Relaxed surfaces of FNaSrTe (P4/nmm)

Miller indices refer to the conventional cell with roughly a = 4.4 Å, c = 9.9 Å. A slab's termination, or an adsorbate's site, needn't be the most stable one. Unless it was free, the lattice is the bulk crystal's, which may come from another functional.

A (001) slab (8 F, 8 Na, 8 Sr and 8 Te atoms), relaxed in r2SCAN+rVV10:
32
Lattice="4.4368 0 0 0 8.8736 0 0 0 35.1956" pbc="T T F"
Na 3.328 0.8 8.224
Na 3.328 5.847 8.225
Te 1.11 7.761 8.932
Te 3.33 3.324 9.873
Sr 1.112 1.188 11.446
Sr 1.112 5.46 11.447
F 3.33 1.015 12.604
F 3.33 5.634 12.603
F 1.113 7.761 12.605
F 1.112 3.323 12.761
Sr 3.33 3.324 13.851
Sr 3.33 7.761 13.882
Te 1.112 1.102 15.532
Te 1.112 5.545 15.529
Na 3.33 1.105 17.608
Na 1.112 3.324 17.6
Na 3.33 5.542 17.601
Na 1.112 7.76 17.607
Te 3.33 3.326 19.676
Te 3.33 7.757 19.679
Sr 1.112 5.541 21.326
Sr 1.112 1.105 21.357
F 3.33 1.105 22.447
F 1.112 3.414 22.604
F 3.331 5.54 22.603
F 1.112 7.668 22.605
Sr 3.33 3.24 23.762
Sr 3.33 7.842 23.761
Te 1.112 1.105 25.335
Te 3.328 5.541 26.276
Na 1.11 3.628 26.984
Na 1.11 7.454 26.983

A (102) slab (8 F, 8 Na, 8 Sr and 8 Te atoms), relaxed in r2SCAN+rVV10:
32
Lattice="4.4368 0 0 0 13.2931 0 0 0 26.9624" pbc="T T F"
Na 3.328 5.902 7.299
Te 3.328 2.757 7.866
F 3.328 12.257 7.895
Sr 1.109 0.119 8.575
Te 1.109 7.486 8.775
Sr 3.328 10.08 8.861
Na 1.109 4.385 9.087
F 1.109 10.987 9.471
Na 3.328 2.912 10.829
F 3.328 9.525 11.195
Te 3.328 13.154 11.335
Sr 3.328 7.132 11.816
Sr 1.109 10.49 12.011
Te 1.109 4.49 12.236
Na 1.109 1.479 12.609
F 1.109 8.077 12.661
F 3.328 6.662 14.302
Na 3.328 13.261 14.353
Te 3.328 10.249 14.727
Sr 3.328 4.249 14.951
Sr 1.109 7.607 15.147
Te 1.109 1.586 15.628
F 1.109 5.214 15.768
Na 1.109 11.827 16.133
F 3.328 3.753 17.492
Na 3.328 10.355 17.876
Sr 1.109 4.659 18.102
Te 3.328 7.254 18.187
Sr 3.328 1.327 18.387
F 1.109 2.483 19.067
Te 1.109 11.983 19.097
Na 1.109 8.837 19.663

A (001) slab (12 F, 12 Na, 12 Sr and 12 Te atoms), relaxed in r2SCAN+rVV10 with the first 20 atoms held:
48
Lattice="4.4368 0 0 0 8.8736 0 0 0 45.0933" pbc="T T F"
Na 3.328 1.109 17.598
Na 1.109 3.328 17.598
Na 3.328 5.546 17.598
Na 1.109 7.764 17.598
Te 3.328 3.328 19.671
Te 3.328 7.764 19.671
Sr 1.109 1.109 21.341
Sr 1.109 5.546 21.341
F 3.328 1.109 22.547
F 1.109 3.328 22.547
F 3.328 5.546 22.547
F 1.109 7.764 22.547
Sr 3.328 3.328 23.752
Sr 3.328 7.764 23.752
Te 1.109 1.109 25.423
Te 1.109 5.546 25.423
Na 3.328 1.109 27.496
Na 1.109 3.328 27.496
Na 3.328 5.546 27.496
Na 1.109 7.764 27.496
Na 3.338 0.807 8.22
Na 3.337 5.85 8.221
Te 1.119 7.765 8.921
Te 3.333 3.328 9.872
Sr 1.112 1.189 11.441
Sr 1.112 5.467 11.441
F 3.33 1.016 12.595
F 3.33 5.639 12.595
F 1.112 7.765 12.596
F 1.113 3.328 12.749
Sr 3.332 3.328 13.832
Sr 3.332 7.764 13.876
Te 1.109 1.108 15.519
Te 1.109 5.547 15.519
Te 3.327 3.329 29.574
Te 3.327 7.763 29.574
Sr 1.113 5.546 31.217
Sr 1.114 1.109 31.261
F 3.331 1.109 32.344
F 1.111 3.421 32.498
F 3.331 5.545 32.497
F 1.111 7.671 32.498
Sr 3.331 3.248 33.652
Sr 3.331 7.843 33.652
Te 1.114 1.109 35.222
Te 3.338 5.545 36.173
Na 1.119 3.63 36.873
Na 1.119 7.461 36.873
